Relaxed structures: Sr2TiPtO6

In Sr2TiPtO6, every Ti atom was replaced by Si or Zr. Each began in the structure of Sr2TiPtO6, and the atoms and the lattice relaxed within its symmetry.

Sr2TiPtO6 (I4/m), relaxed in N12 (VASP):
{"group": "I4/m", "cell": {"a": 5.495, "c": 7.875}, "sites": [["O", "4e", 0, 0, 0.253], ["O", "8h", 0.2094, 0.2836, 0.5], ["Pt", "2a", 0, 0, 0], ["Sr", "4d", 0, 0.5, 0.25], ["Ti", "2b", 0, 0, 0.5]]}

Sr2TiPtO6 (I4/m), relaxed in WC (SIESTA):
{"group": "I4/m", "cell": {"a": 5.514, "c": 7.907}, "sites": [["O", "4e", 0, 0, 0.253], ["O", "8h", 0.2095, 0.2832, 0.5], ["Pt", "2a", 0, 0, 0], ["Sr", "4d", 0, 0.5, 0.25], ["Ti", "2b", 0, 0, 0.5]]}

Sr2SiPtO6 (I4/m), unstable to distortion according to a learned potential, relaxed in PBEsol (Quantum ESPRESSO):
{"group": "I4/m", "cell": {"a": 5.289, "c": 7.885}, "sites": [["O", "4e", 0, 0, 0.2593], ["O", "8h", 0.1862, 0.2797, 0.5], ["Pt", "2a", 0, 0, 0], ["Si", "2b", 0, 0, 0.5], ["Sr", "4d", 0, 0.5, 0.25]]}

Sr2SiPtO6 (I4/m), unstable to distortion according to a learned potential, relaxed in r2SCAN (VASP):
{"group": "I4/m", "cell": {"a": 5.325, "c": 7.882}, "sites": [["O", "4e", 0, 0, 0.2606], ["O", "8h", 0.1903, 0.2747, 0.5], ["Pt", "2a", 0, 0, 0], ["Si", "2b", 0, 0, 0.5], ["Sr", "4d", 0, 0.5, 0.25]]}

Sr2SiPtO6 (I4/m), unstable to distortion according to a learned potential, relaxed in N12 (VASP):
{"group": "I4/m", "cell": {"a": 5.278, "c": 7.853}, "sites": [["O", "4e", 0, 0, 0.2599], ["O", "8h", 0.1878, 0.2766, 0.5], ["Pt", "2a", 0, 0, 0], ["Si", "2b", 0, 0, 0.5], ["Sr", "4d", 0, 0.5, 0.25]]}

Sr2SiPtO6 (I4/m), unstable to distortion according to a learned potential, relaxed in WC (SIESTA):
{"group": "I4/m", "cell": {"a": 5.301, "c": 7.939}, "sites": [["O", "4e", 0, 0, 0.2588], ["O", "8h", 0.1848, 0.2812, 0.5], ["Pt", "2a", 0, 0, 0], ["Si", "2b", 0, 0, 0.5], ["Sr", "4d", 0, 0.5, 0.25]]}

Sr2ZrPtO6 (I4/m), relaxed in PBEsol (Quantum ESPRESSO):
{"group": "I4/m", "cell": {"a": 5.642, "c": 8.094}, "sites": [["O", "4e", 0, 0, 0.2462], ["O", "8h", 0.2001, 0.7081, 0], ["Pt", "2a", 0, 0, 0], ["Sr", "4d", 0, 0.5, 0.25], ["Zr", "2b", 0, 0, 0.5]]}

Sr2ZrPtO6 (I4/m), relaxed in r2SCAN (VASP):
{"group": "I4/m", "cell": {"a": 5.68, "c": 8.145}, "sites": [["O", "4e", 0, 0, 0.2465], ["O", "8h", 0.2025, 0.7098, 0], ["Pt", "2a", 0, 0, 0], ["Sr", "4d", 0, 0.5, 0.25], ["Zr", "2b", 0, 0, 0.5]]}

Sr2ZrPtO6 (I4/m), relaxed in N12 (VASP):
{"group": "I4/m", "cell": {"a": 5.634, "c": 8.077}, "sites": [["O", "4e", 0, 0, 0.2464], ["O", "8h", 0.201, 0.7085, 0], ["Pt", "2a", 0, 0, 0], ["Sr", "4d", 0, 0.5, 0.25], ["Zr", "2b", 0, 0, 0.5]]}

Sr2ZrPtO6 (I4/m), relaxed in WC (SIESTA):
{"group": "I4/m", "cell": {"a": 5.653, "c": 8.117}, "sites": [["O", "4e", 0, 0, 0.2462], ["O", "8h", 0.2004, 0.7082, 0], ["Pt", "2a", 0, 0, 0], ["Sr", "4d", 0, 0.5, 0.25], ["Zr", "2b", 0, 0, 0.5]]}

Sr2SiPtO6 (I4/m), held on the lattice of Sr2TiPtO6, relaxed in HSE06 (VASP):
{"group": "I4/m", "cell": {"a": 5.519, "c": 7.886}, "sites": [["O", "4e", 0, 0, 0.2625], ["O", "8h", 0.2003, 0.27, 0.5], ["Pt", "2a", 0, 0, 0], ["Si", "2b", 0, 0, 0.5], ["Sr", "4d", 0, 0.5, 0.25]]}

Sr2SiPtO6 (I4/m), held on the lattice of Sr2TiPtO6, relaxed in PBEsol (Quantum ESPRESSO):
{"group": "I4/m", "cell": {"a": 5.501, "c": 7.884}, "sites": [["O", "4e", 0, 0, 0.2628], ["O", "8h", 0.1923, 0.2761, 0.5], ["Pt", "2a", 0, 0, 0], ["Si", "2b", 0, 0, 0.5], ["Sr", "4d", 0, 0.5, 0.25]]}

Sr2SiPtO6 (I4/m), held on the lattice of Sr2TiPtO6, relaxed in r2SCAN (VASP):
{"group": "I4/m", "cell": {"a": 5.539, "c": 7.936}, "sites": [["O", "4e", 0, 0, 0.2635], ["O", "8h", 0.1947, 0.2718, 0.5], ["Pt", "2a", 0, 0, 0], ["Si", "2b", 0, 0, 0.5], ["Sr", "4d", 0, 0.5, 0.25]]}

Sr2SiPtO6 (I4/m), held on the lattice of Sr2TiPtO6, relaxed in N12 (VASP):
{"group": "I4/m", "cell": {"a": 5.497, "c": 7.874}, "sites": [["O", "4e", 0, 0, 0.2637], ["O", "8h", 0.1923, 0.2736, 0.5], ["Pt", "2a", 0, 0, 0], ["Si", "2b", 0, 0, 0.5], ["Sr", "4d", 0, 0.5, 0.25]]}

Sr2SiPtO6 (I4/m), held on the lattice of Sr2TiPtO6, relaxed in WC (SIESTA):
{"group": "I4/m", "cell": {"a": 5.514, "c": 7.907}, "sites": [["O", "4e", 0, 0, 0.2625], ["O", "8h", 0.1919, 0.2769, 0.5], ["Pt", "2a", 0, 0, 0], ["Si", "2b", 0, 0, 0.5], ["Sr", "4d", 0, 0.5, 0.25]]}
